Relaxed crystal structures

Fe2Al5Ge3 (R-3m), relaxed in r2SCAN:
{"group": "R-3m", "cell": {"a": 4.06, "c": 35.772}, "sites": [["Fe", "6c", 0, 0, 0.4373], ["Al", "3a", 0, 0, 0], ["Al", "6c", 0, 0, 0.0784], ["Al", "6c", 0, 0, 0.213], ["Ge", "3b", 0, 0, 0.5], ["Ge", "6c", 0, 0, 0.3722]]}

Fe2Al5Ge3 (Cmc21), relaxed in r2SCAN:
{"group": "Cmc2_1", "cell": {"a": 16.29, "b": 6.095, "c": 6.077}, "sites": [["Fe", "8b", 0.0761, 0.7459, 0], ["Al", "8b", 0.2258, 0.7541, 0.0057], ["Ge", "4a", 0, 0.9118, 0.6515], ["Al", "4a", 0, 0.5931, 0.3415], ["Ge", "8b", 0.1339, 0.5927, 0.657], ["Al", "8b", 0.1306, 0.9058, 0.3472]]}

Fe2Al5Ge3 (P1), relaxed in r2SCAN:
{"group": "P1", "cell": {"a": 6.227, "b": 6.24, "c": 8.454, "alpha": 90.55, "beta": 110.72, "gamma": 90.02}, "sites": [["Fe", "1a", 0, 0, 0], ["Fe", "1a", 0.14, 0.001, 0.3078], ["Fe", "1a", 0.4949, 0.4987, 0.0019], ["Fe", "1a", 0.6411, 0.5037, 0.3056], ["Al", "1a", 0.0913, 0.6612, 0.8787], ["Al", "1a", 0.2278, 0.3441, 0.1388], ["Al", "1a", 0.2886, 0.1475, 0.8801], ["Al", "1a", 0.3549, 0.6472, 0.4181], ["Al", "1a", 0.4006, 0.838, 0.1485], ["Al", "1a", 0.5337, 0.1612, 0.4046], ["Al", "1a", 0.6069, 0.8356, 0.8943], ["Al", "1a", 0.7152, 0.1541, 0.1434], ["Al", "1a", 0.7896, 0.3505, 0.8968], ["Al", "1a", 0.919, 0.662, 0.151], ["Ge", "1a", 0.0391, 0.3531, 0.3854], ["Ge", "1a", 0.3411, 0.9895, 0.6074], ["Ge", "1a", 0.3483, 0.5052, 0.7039], ["Ge", "1a", 0.8213, 0.4642, 0.6037], ["Ge", "1a", 0.8284, 0.8588, 0.3973], ["Ge", "1a", 0.8324, 0.0234, 0.6987]]}

Fe2Al5Ge3 (Pmma), relaxed in r2SCAN:
{"group": "Pmma", "cell": {"a": 4.13, "b": 4.126, "c": 76.72}, "sites": [["Al", "2e", 0.25, 0, 0.0111], ["Al", "2f", 0.75, 0.5, 0.0111], ["Fe", "2e", 0.75, 0, 0.0281], ["Fe", "2f", 0.25, 0.5, 0.0281], ["Al", "2e", 0.25, 0, 0.0452], ["Al", "2f", 0.75, 0.5, 0.0452], ["Al", "2e", 0.75, 0, 0.0674], ["Al", "2f", 0.25, 0.5, 0.0674], ["Fe", "2e", 0.25, 0, 0.0844], ["Fe", "2f", 0.75, 0.5, 0.0844], ["Al", "2e", 0.75, 0, 0.1015], ["Al", "2f", 0.25, 0.5, 0.1015], ["Al", "2e", 0.25, 0, 0.1237], ["Al", "2f", 0.75, 0.5, 0.1238], ["Fe", "2e", 0.75, 0, 0.1407], ["Fe", "2f", 0.25, 0.5, 0.1407], ["Al", "2e", 0.25, 0, 0.1578], ["Al", "2f", 0.75, 0.5, 0.1579], ["Al", "2e", 0.75, 0, 0.1805], ["Al", "2f", 0.25, 0.5, 0.1804], ["Fe", "2e", 0.25, 0, 0.1975], ["Fe", "2f", 0.75, 0.5, 0.1969], ["Al", "2e", 0.75, 0, 0.2154], ["Al", "2f", 0.25, 0.5, 0.2152], ["Al", "2e", 0.25, 0, 0.2401], ["Al", "2f", 0.75, 0.5, 0.2412], ["Al", "2e", 0.75, 0, 0.2681], ["Al", "2f", 0.25, 0.5, 0.2646], ["Ge", "2e", 0.25, 0, 0.2898], ["Ge", "2f", 0.25, 0.5, 0.3095], ["Ge", "2f", 0.75, 0.5, 0.3278], ["Ge", "2e", 0.75, 0, 0.346], ["Ge", "2e", 0.25, 0, 0.3641], ["Ge", "2f", 0.25, 0.5, 0.3822], ["Ge", "2f", 0.75, 0.5, 0.4003], ["Ge", "2e", 0.75, 0, 0.4185], ["Ge", "2e", 0.25, 0, 0.4366], ["Ge", "2f", 0.25, 0.5, 0.4547], ["Ge", "2f", 0.75, 0.5, 0.4728], ["Ge", "2e", 0.75, 0, 0.4909]]}

Fe2Al5Ge3 (R-3m), relaxed in r2SCAN:
{"group": "R-3m", "cell": {"a": 7.823, "c": 9.68}, "sites": [["Fe", "6c", 0, 0, 0.2513], ["Al", "3a", 0, 0, 0], ["Al", "3b", 0, 0, 0.5], ["Al", "9d", 0.5, 0, 0.5], ["Ge", "9e", 0.5, 0, 0]]}

Fe2Al5Ge3 (Cm), relaxed in r2SCAN:
{"group": "Cm", "cell": {"a": 7.28, "b": 4.158, "c": 11.136, "beta": 101.82}, "sites": [["Fe", "2a", 0, 0, 0], ["Fe", "2a", 0.2297, 0, 0.6567], ["Al", "2a", 0.2509, 0, 0.1969], ["Al", "2a", 0.3003, 0, 0.8904], ["Al", "2a", 0.5671, 0, 0.6649], ["Al", "2a", 0.8685, 0, 0.5289], ["Al", "2a", 0.9311, 0, 0.7732], ["Ge", "2a", 0.1847, 0, 0.4383], ["Ge", "2a", 0.6682, 0, 0.0085], ["Ge", "2a", 0.9266, 0, 0.2337]]}

Fe2Al5Ge3 (P3m1), relaxed in r2SCAN:
{"group": "P3m1", "cell": {"a": 4.096, "c": 92.292}, "sites": [["Al", "1c", "2/3", "1/3", 0.0007], ["Fe", "1b", "1/3", "2/3", 0.0147], ["Al", "1a", 0, 0, 0.0163], ["Al", "1c", "2/3", "1/3", 0.0295], ["Al", "1b", "1/3", "2/3", 0.0422], ["Fe", "1c", "2/3", "1/3", 0.0561], ["Al", "1a", 0, 0, 0.0564], ["Al", "1b", "1/3", "2/3", 0.0707], ["Al", "1c", "2/3", "1/3", 0.0835], ["Fe", "1b", "1/3", "2/3", 0.0978], ["Al", "1a", 0, 0, 0.0978], ["Al", "1c", "2/3", "1/3", 0.1121], ["Al", "1b", "1/3", "2/3", 0.1248], ["Fe", "1c", "2/3", "1/3", 0.1396], ["Al", "1a", 0, 0, 0.1392], ["Al", "1b", "1/3", "2/3", 0.1532], ["Al", "1c", "2/3", "1/3", 0.1662], ["Al", "1a", 0, 0, 0.1804], ["Fe", "1b", "1/3", "2/3", 0.1813], ["Fe", "1c", "2/3", "1/3", 0.194], ["Fe", "1a", 0, 0, 0.2067], ["Al", "1b", "1/3", "2/3", 0.2076], ["Al", "1c", "2/3", "1/3", 0.2219], ["Al", "1a", 0, 0, 0.2348], ["Fe", "1c", "2/3", "1/3", 0.2484], ["Al", "1b", "1/3", "2/3", 0.2488], ["Al", "1a", 0, 0, 0.2632], ["Al", "1c", "2/3", "1/3", 0.2759], ["Fe", "1a", 0, 0, 0.2902], ["Al", "1b", "1/3", "2/3", 0.2902], ["Al", "1c", "2/3", "1/3", 0.3045], ["Al", "1a", 0, 0, 0.3171], ["Fe", "1c", "2/3", "1/3", 0.332], ["Al", "1b", "1/3", "2/3", 0.3317], ["Al", "1a", 0, 0, 0.3453], ["Al", "1c", "2/3", "1/3", 0.3586], ["Fe", "1a", 0, 0, 0.3736], ["Al", "1b", "1/3", "2/3", 0.379], ["Fe", "1c", "2/3", "1/3", 0.3845], ["Al", "1a", 0, 0, 0.3995], ["Al", "1c", "2/3", "1/3", 0.4127], ["Fe", "1a", 0, 0, 0.4261], ["Al", "1b", "1/3", "2/3", 0.4263], ["Al", "1c", "2/3", "1/3", 0.4409], ["Al", "1a", 0, 0, 0.4536], ["Fe", "1c", "2/3", "1/3", 0.4679], ["Al", "1b", "1/3", "2/3", 0.4679], ["Al", "1a", 0, 0, 0.4822], ["Al", "1c", "2/3", "1/3", 0.4949], ["Fe", "1a", 0, 0, 0.5096], ["Al", "1b", "1/3", "2/3", 0.5093], ["Al", "1c", "2/3", "1/3", 0.5235], ["Al", "1a", 0, 0, 0.5362], ["Fe", "1c", "2/3", "1/3", 0.551], ["Al", "1b", "1/3", "2/3", 0.5494], ["Al", "1a", 0, 0, 0.5649], ["Ge", "1c", "2/3", "1/3", 0.5762], ["Ge", "1c", "2/3", "1/3", 0.6026], ["Ge", "1a", 0, 0, 0.6111], ["Ge", "1a", 0, 0, 0.6379], ["Ge", "1b", "1/3", "2/3", 0.6464], ["Ge", "1b", "1/3", "2/3", 0.6731], ["Ge", "1c", "2/3", "1/3", 0.6817], ["Ge", "1c", "2/3", "1/3", 0.7083], ["Ge", "1a", 0, 0, 0.7169], ["Ge", "1a", 0, 0, 0.7436], ["Ge", "1b", "1/3", "2/3", 0.7521], ["Ge", "1b", "1/3", "2/3", 0.7788], ["Ge", "1c", "2/3", "1/3", 0.7873], ["Ge", "1c", "2/3", "1/3", 0.814], ["Ge", "1a", 0, 0, 0.8225], ["Ge", "1a", 0, 0, 0.8492], ["Ge", "1b", "1/3", "2/3", 0.8577], ["Ge", "1b", "1/3", "2/3", 0.8844], ["Ge", "1c", "2/3", "1/3", 0.8929], ["Ge", "1c", "2/3", "1/3", 0.9196], ["Ge", "1a", 0, 0, 0.9281], ["Ge", "1a", 0, 0, 0.9549], ["Ge", "1b", "1/3", "2/3", 0.9633], ["Ge", "1b", "1/3", "2/3", 0.9895]]}

Fe2Al5Ge3 (Amm2), relaxed in r2SCAN:
{"group": "Amm2", "cell": {"a": 4.14, "b": 4.148, "c": 153.868}, "sites": [["Al", "2a", 0, 0.5, 0.0003], ["Al", "2b", 0.5, 0, 0], ["Al", "2a", 0, 0, 0.0124], ["Al", "2b", 0.5, 0.5, 0.0121], ["Fe", "2a", 0, 0.5, 0.0211], ["Fe", "2b", 0.5, 0, 0.0209], ["Al", "2a", 0, 0, 0.0294], ["Al", "2b", 0.5, 0.5, 0.0293], ["Al", "2a", 0, 0.5, 0.0404], ["Al", "2b", 0.5, 0, 0.0405], ["Fe", "2a", 0, 0, 0.0489], ["Fe", "2b", 0.5, 0.5, 0.049], ["Al", "2a", 0, 0.5, 0.0574], ["Al", "2b", 0.5, 0, 0.0574], ["Al", "2a", 0, 0, 0.0685], ["Al", "2b", 0.5, 0.5, 0.0684], ["Fe", "2a", 0, 0.5, 0.0769], ["Fe", "2b", 0.5, 0, 0.0769], ["Al", "2a", 0, 0, 0.0854], ["Al", "2b", 0.5, 0.5, 0.0854], ["Al", "2a", 0, 0.5, 0.0964], ["Al", "2b", 0.5, 0, 0.0964], ["Fe", "2a", 0, 0, 0.1049], ["Fe", "2b", 0.5, 0.5, 0.1049], ["Al", "2a", 0, 0.5, 0.1134], ["Al", "2b", 0.5, 0, 0.1134], ["Al", "2a", 0, 0, 0.1244], ["Al", "2b", 0.5, 0.5, 0.1244], ["Fe", "2a", 0, 0.5, 0.1328], ["Fe", "2b", 0.5, 0, 0.1328], ["Al", "2a", 0, 0, 0.1413], ["Al", "2b", 0.5, 0.5, 0.1413], ["Al", "2a", 0, 0.5, 0.1524], ["Al", "2b", 0.5, 0, 0.1524], ["Fe", "2a", 0, 0, 0.1608], ["Fe", "2b", 0.5, 0.5, 0.1608], ["Al", "2a", 0, 0.5, 0.1693], ["Al", "2b", 0.5, 0, 0.1693], ["Al", "2a", 0, 0, 0.1803], ["Al", "2b", 0.5, 0.5, 0.1804], ["Fe", "2a", 0, 0.5, 0.1888], ["Fe", "2b", 0.5, 0, 0.1888], ["Al", "2a", 0, 0, 0.1973], ["Al", "2b", 0.5, 0.5, 0.1974], ["Al", "2a", 0, 0.5, 0.2085], ["Al", "2b", 0.5, 0, 0.2085], ["Fe", "2a", 0, 0, 0.217], ["Fe", "2b", 0.5, 0.5, 0.2167], ["Al", "2a", 0, 0.5, 0.2259], ["Al", "2b", 0.5, 0, 0.2258], ["Al", "2a", 0, 0, 0.238], ["Al", "2b", 0.5, 0.5, 0.2386], ["Al", "2a", 0, 0.5, 0.2508], ["Al", "2b", 0.5, 0, 0.2511], ["Al", "2a", 0, 0, 0.263], ["Ge", "2a", 0, 0.5, 0.2721], ["Ge", "2b", 0.5, 0.5, 0.2812], ["Ge", "2b", 0.5, 0, 0.2902], ["Ge", "2a", 0, 0, 0.2992], ["Ge", "2a", 0, 0.5, 0.3082], ["Ge", "2b", 0.5, 0.5, 0.3172], ["Ge", "2b", 0.5, 0, 0.3262], ["Ge", "2a", 0, 0, 0.3352], ["Ge", "2a", 0, 0.5, 0.3442], ["Ge", "2b", 0.5, 0.5, 0.3532], ["Ge", "2b", 0.5, 0, 0.3622], ["Ge", "2a", 0, 0, 0.3712], ["Ge", "2a", 0, 0.5, 0.3802], ["Ge", "2b", 0.5, 0.5, 0.3893], ["Ge", "2b", 0.5, 0, 0.3983], ["Ge", "2a", 0, 0, 0.4073], ["Ge", "2a", 0, 0.5, 0.4163], ["Ge", "2b", 0.5, 0.5, 0.4253], ["Ge", "2b", 0.5, 0, 0.4343], ["Ge", "2a", 0, 0, 0.4433], ["Ge", "2a", 0, 0.5, 0.4523], ["Ge", "2b", 0.5, 0.5, 0.4614], ["Ge", "2b", 0.5, 0, 0.4704], ["Ge", "2a", 0, 0, 0.4794], ["Al", "2a", 0, 0.5, 0.4888]]}

Fe2Al5Ge3 (Pmma), relaxed in r2SCAN:
{"group": "Pmma", "cell": {"a": 12.294, "b": 4.061, "c": 6.615}, "sites": [["Fe", "4i", 0.063, 0, 0.173], ["Al", "2b", 0, 0.5, 0], ["Al", "4i", 0.1377, 0, 0.8199], ["Al", "4j", 0.1324, 0.5, 0.3452], ["Ge", "2c", 0, 0, 0.5], ["Ge", "2e", 0.25, 0, 0.171], ["Ge", "2f", 0.25, 0.5, 0.6745]]}
